Relaxed structures: amorphous Sn53In36Zn11 oxide

A learned potential made each cell by melting and quenching, and DFT then relaxed it at 0 K.

A cell of the glass, with its volume free (In14O65Sn20Zn4), relaxed in r2SCAN+rVV10:
103
Lattice="10.9985 0 0 0 10.9985 0 0 0 10.9985" pbc="T T T"
O 1.703 2.706 0.094
O 7.146 1.542 0.171
Zn 0.341 1.316 0.433
In 6.413 3.777 0.364
O 10.996 4.679 0.357
O 3.524 0.309 0.536
O 1.617 6.597 0.897
O 8.432 4.253 0.964
O 4.8 7.554 1.002
O 5.936 10.487 1.058
Sn 1.928 4.447 1.246
O 2.263 9.339 1.285
O 8.325 9.283 1.415
O 10.117 7.117 1.619
In 7.683 0.224 1.84
In 4.295 9.556 1.818
O 5.544 4.874 1.935
Sn 0.933 8.151 2.04
Zn 2.782 1.268 2.05
O 0.884 1.195 2.278
O 3.125 3.154 2.274
In 9.723 5.099 2.431
O 8.979 1.677 2.531
Sn 5.284 6.701 2.757
O 0.768 4.851 2.951
Sn 8.887 8.26 3.011
O 5.953 2.475 3.116
O 7.298 6.975 3.133
O 3.376 5.647 3.203
O 10.662 9.343 3.181
Sn 4.551 3.919 3.434
O 3.692 10.989 3.406
O 4.748 8.442 3.556
O 1.739 7.762 3.833
O 7.106 0.261 3.985
Sn 7.827 2.385 3.967
In 0.337 0.716 4.102
O 8.47 4.278 4.112
O 9.616 6.678 4.179
Sn 1.73 5.848 4.519
In 5.104 0.988 4.623
O 5.66 5.456 4.554
In 3.268 9.302 4.778
O 3.932 2.797 5.005
Sn 7.756 5.971 4.978
O 8.782 9.115 5.04
O 9.705 1.532 5.185
In 10.888 8.622 5.348
O 1.335 10.177 5.303
O 6.735 2.063 5.75
O 0.796 4.408 5.699
O 1.354 1.827 5.817
In 8.146 0.163 5.875
O 3.194 5.318 5.922
O 6.612 7.396 5.968
O 0.936 7.024 6.161
O 4.118 10.862 6.217
O 3.735 7.953 6.274
Sn 2.572 3.439 6.399
Sn 4.932 6.284 6.418
O 8.804 6.332 6.785
O 6.44 4.95 7.047
O 6.979 9.975 7.032
In 2.168 0.244 7.108
Sn 10.601 2.234 7.055
Sn 8.063 8.326 7.095
In 10.748 5.572 7.22
O 9.978 8.94 7.336
O 8.702 1.464 7.518
In 6.141 2.936 7.584
O 0.162 0.506 7.784
O 4.083 3.241 7.808
Zn 5.261 10.378 7.76
In 2.4 7.486 7.871
O 9.898 3.837 7.981
O 1.495 3.188 8.096
O 4.238 6.381 8.303
O 1.692 9.461 8.253
O 6.198 1.079 8.669
In 7.408 5.759 8.762
O 0.976 6.214 8.77
O 2.975 0.888 8.966
O 7.494 7.848 8.966
Sn 10.698 9.937 8.959
O 7.565 3.485 9.348
Sn 8.147 1.26 9.405
Sn 2.966 2.889 9.542
O 4.692 9.97 9.548
O 9.343 5.811 9.645
O 8.808 10.406 9.631
O 2.895 7.967 9.932
Sn 2.654 10.025 10.143
Sn 9.487 3.898 10.215
O 10.383 8.381 10.242
O 9.872 1.971 10.269
O 6.021 5.577 10.289
Sn 4.248 6.522 10.34
Sn 5.272 0.686 10.546
Sn 0.082 6.571 10.51
Zn 8.363 8.688 10.537
O 0.772 10.696 10.478
O 4.759 2.64 10.568
O 3.131 4.844 10.607

A cell of the glass, with its volume free (In14O65Sn20Zn4), relaxed in r2SCAN+rVV10:
103
Lattice="11.0106 0 0 0 11.0106 0 0 0 11.0106" pbc="T T T"
O 5.841 2.928 0.04
O 10.322 3.736 0.083
O 1.809 3.063 0.16
Sn 5.77 0.85 0.327
Sn 3.834 3.538 0.344
O 4.38 5.582 0.307
In 0.059 7.492 0.299
O 7.994 5.375 0.38
Sn 9.205 10.973 0.444
O 3.794 1.544 0.66
Sn 8.384 3.42 0.688
O 7.888 1.458 0.942
Sn 1.755 1.123 0.987
O 6.52 8.234 0.978
O 1.443 5.943 1.199
O 10.814 0.629 1.547
O 3.515 8.188 1.536
O 2.394 10.346 1.582
In 0.471 4.094 1.816
In 7.033 6.442 1.906
Sn 3.314 6.233 2.003
O 5.674 0.006 2.093
O 8.513 9.962 2.106
O 0.083 8.344 2.193
Zn 5.244 9.078 2.189
O 3.442 4.124 2.292
O 9.514 3.253 2.437
O 7.092 4.132 2.402
O 1.464 2.246 2.684
O 5.158 6.283 2.864
Zn 5.334 4.323 3.02
In 1.915 9.014 3.076
Sn 9.49 8.68 3.338
O 8.509 6.93 3.353
In 7.183 10.909 3.552
In 10.911 1 3.718
O 2.433 7.077 3.746
O 6.291 9.032 3.81
Sn 8.164 3.287 3.928
O 0.499 4.7 3.852
O 6.894 1.808 4.192
In 2.824 2.895 4.229
O 1.209 10.39 4.36
O 9.455 10.498 4.448
O 4.755 3.723 4.669
Sn 1.03 6.359 4.944
O 10.607 7.935 4.925
O 9.637 2.374 4.955
O 3.629 1.134 5.062
O 1.133 1.97 5.281
O 7.68 4.547 5.36
Zn 5.366 1.814 5.463
In 8.445 6.516 5.586
Sn 0.05 3.552 5.757
O 2.08 4.401 5.789
O 4.04 8.621 5.817
O 8.163 8.65 5.81
Sn 6.032 8.739 5.76
O 6.335 6.789 5.895
O 6.123 10.82 5.901
In 2.089 0.19 6.088
O 10.605 5.498 6.102
In 5.674 4.9 6.201
Sn 9.808 9.676 6.357
O 1.553 7.211 6.787
O 4.702 3.154 7.079
O 0.172 10.995 7.07
O 7.214 1.97 7.44
O 3.947 5.99 7.512
Sn 3.218 8.101 7.498
Sn 2.914 4.075 7.612
O 8.919 6.335 7.617
O 10.372 3.109 7.652
O 8.643 10.857 7.666
Sn 6.608 0.048 7.815
O 2.696 10.074 7.828
O 10.513 8.547 7.872
Sn 10.922 6.554 7.986
O 6.065 9.176 8.065
O 2.103 2.301 8.229
Sn 9.057 1.785 8.273
O 6.355 4.949 8.341
O 1.271 5.01 8.502
Zn 3.234 0.819 8.839
In 5.985 2.997 8.858
O 5.193 1.003 9.05
In 0.304 10.123 9.075
In 8.198 5.608 9.349
O 3.957 4.066 9.4
Sn 4.865 6.006 9.372
O 3.959 7.878 9.407
In 0.53 3.275 9.486
O 8.17 3.204 9.577
O 6.589 7.003 9.637
O 10.175 1.024 9.776
O 10.243 6.323 9.869
O 1.443 8.386 10.006
Sn 6.303 8.867 10.108
O 1.937 0.092 10.177
O 7.283 10.674 10.214
O 10.008 9.367 10.63
O 4.763 10.053 10.707
Sn 2.948 9.3 10.884

A cell of the glass, with its volume free (In14O63Sn19Zn4), relaxed in r2SCAN+rVV10:
100
Lattice="10.8833 0 0 0 10.8833 0 0 0 10.8833" pbc="T T T"
In 1.375 0.357 0.054
Sn 1.259 8.216 0.054
O 5.857 7.678 0.184
In 8.823 9.77 0.348
Zn 4.367 5.025 0.585
O 8.539 5.07 0.66
O 5.369 2.077 0.836
Sn 6.893 3.462 0.931
O 2.612 9.393 1.054
O 0.026 9.668 1.094
O 5.187 10.241 1.076
O 8.697 7.901 1.228
O 3.521 6.652 1.292
Sn 7.243 6.507 1.369
O 10.264 2.257 1.569
Sn 4.465 8.435 1.577
O 8.025 0.005 1.932
Zn 3.696 2.347 1.878
O 0.875 7.188 1.876
O 2.15 1.178 1.983
O 3.217 4.174 2.074
O 6.031 4.852 2.163
In 6.034 0.649 2.46
Sn 2.165 5.818 2.6
O 7.352 2.497 2.682
O 6.125 7.656 2.696
Sn 9.073 1.321 2.939
In 10.052 7.878 2.895
In 1.788 10.138 2.922
O 0.662 4.55 3.048
In 0.943 2.514 3.123
O 8.352 6.132 3.265
O 3.401 8.466 3.322
O 10.864 0.526 3.635
O 4.734 2.138 3.647
In 5.929 3.895 4.048
O 5.654 10.229 4.021
O 9.732 2.859 4.103
O 8.623 8.91 4.193
In 9.825 4.931 4.278
O 0.713 8.992 4.256
Sn 7.218 7.438 4.381
O 2.561 6.166 4.594
O 10.649 6.712 4.628
O 3.013 10.798 4.634
O 8.417 0.741 4.852
O 2.001 2.659 5.024
O 5.93 5.808 4.991
Sn 4.165 9.141 4.97
In 10.087 10.13 5.328
Sn 3.757 1.584 5.408
O 7.204 3.231 5.562
Sn 1.229 7.56 5.677
In 6.864 10.451 5.665
O 5.877 8.383 5.791
In 2.581 4.549 5.928
Sn 9.029 2.419 6.003
O 4.468 3.506 6.077
O 8.105 6.85 6.148
O 5.482 0.986 6.324
O 10.099 4.101 6.27
O 2.842 8.654 6.442
O 10.338 0.963 6.801
Zn 1.083 1.947 6.804
O 10.685 8.568 6.76
Sn 6.314 6.179 6.925
O 8.328 9.829 6.954
O 1.512 6.061 7.082
Sn 6.116 2.727 7.245
O 2.783 1.044 7.26
O 7.923 1.76 7.623
O 1.86 3.542 7.698
Sn 8.971 7.95 7.72
Zn 10.821 5.075 7.838
O 6.947 4.511 7.875
O 4.587 6.478 7.882
In 2.888 9.978 8.272
O 7.016 7.426 8.436
Sn 8.818 0.162 8.537
O 4.999 9.859 8.536
O 9.346 6.208 8.564
O 5.067 2.318 8.859
In 2.658 6.112 8.927
O 9.923 3.856 9.039
Sn 2.998 2.608 9.109
Sn 5.262 7.992 9.184
O 9.366 9.172 9.252
Sn 8.161 4.856 9.503
O 1.244 9.722 9.477
O 3.304 8.008 9.634
O 3.394 4.422 9.879
O 0.932 6.565 9.949
O 7.365 10.774 9.914
O 10.037 0.737 10.011
O 3.267 0.768 9.955
In 5.389 0.5 10.099
O 1.268 2.395 10.296
O 8.042 2.795 10.346
Sn 10.148 2.648 10.533
O 6.256 5.009 10.53

A cell of the glass, with its volume free (In14O65Sn20Zn4), relaxed in r2SCAN+rVV10:
103
Lattice="11.065 0 0 0 11.065 0 0 0 11.065" pbc="T T T"
Sn 7.429 2.863 0.117
O 2.08 10.427 0.216
O 10.587 0.448 0.35
Sn 4.464 6.908 0.339
O 8.766 8.908 0.289
O 1.11 2.497 0.473
Sn 1.579 4.482 0.51
O 3.496 3.65 0.581
O 2.518 6.256 0.603
O 7.273 4.831 0.686
In 8.051 6.939 0.715
In 1.724 8.267 0.747
O 9.313 2.874 1.131
Sn 8.894 10.715 1.117
O 3.741 0.838 1.549
O 5.974 2.762 1.537
In 1.604 0.828 1.655
O 4.622 8.53 1.732
In 5.321 10.601 1.847
O 0.464 5.036 2.015
O 5.369 6.217 2.008
O 8.935 6.106 2.327
O 7.355 0.043 2.416
Sn 4.103 2.582 2.376
Sn 9.855 4.233 2.576
Sn 6.429 4.587 2.576
O 1.724 8.423 2.802
O 9.778 10.172 2.835
O 2.178 2.629 2.971
O 8.021 3.537 3.257
Sn 5.537 7.828 3.415
O 7.566 8.422 3.428
O 1.183 0.186 3.602
O 4.714 4.096 3.558
O 5.288 9.871 3.762
O 10.548 2.789 3.951
O 4.845 1.537 4.053
O 6.722 6.025 4.081
In 0.301 9.37 4.121
Sn 8.201 10.359 4.131
Sn 8.705 6.884 4.218
Zn 2.5 7.495 4.347
O 10.578 7.43 4.38
Sn 1.198 1.918 4.575
O 9.603 5.026 4.648
O 4.414 7.53 5.041
Sn 8.792 3.145 5.119
O 2.107 5.768 5.146
O 8.559 1.13 5.182
Sn 5.288 0.071 5.303
Zn 0.214 5.807 5.281
In 4.683 3.101 5.485
O 9.63 9.802 5.499
O 6.881 3.566 5.801
O 1.527 8.714 5.76
O 6.949 10.109 5.767
O 2.52 2.61 5.97
O 8.098 6.991 6.114
O 3.644 10.417 6.094
In 6.378 5.7 6.16
O 0.263 1.241 6.282
O 4.524 4.797 6.679
Sn 9.636 0.269 6.815
O 5.331 1.534 6.795
Zn 7.442 8.585 6.86
O 9.387 3.316 7.046
Sn 2.633 5.346 7.038
In 4.167 8.565 6.988
O 0.636 4.72 7.12
Zn 3.714 0.628 7.585
In 1.103 2.724 7.635
O 5.806 7.304 7.566
Sn 1.028 8.46 7.657
In 7.381 2.796 7.835
O 2.701 7.216 7.779
O 10.609 7.112 7.914
O 8.105 0.809 7.986
O 7.337 4.957 7.988
O 10.555 9.945 8.073
In 9.831 5.083 8.415
O 4.985 10.08 8.372
O 2.221 10.01 8.476
O 2.697 3.928 8.605
O 7.818 9.062 8.63
O 0.097 1.531 8.959
Sn 6.551 6.3 9.176
In 6.858 10.738 9.301
O 3.434 1.327 9.374
In 9.553 8.308 9.377
O 6.07 2.671 9.59
O 8.744 3.24 9.628
In 0.616 10.7 9.747
Sn 4.175 3.267 9.783
O 8.625 6.411 9.768
O 4.876 5.366 9.932
Sn 3.726 10.276 10.004
O 0.124 4.402 10.069
O 0.416 8.551 10.182
O 3.44 8.315 10.397
Sn 10.42 2.493 10.551
O 6.302 7.517 10.73
O 7.908 0.847 10.859
O 5.482 10.648 10.875
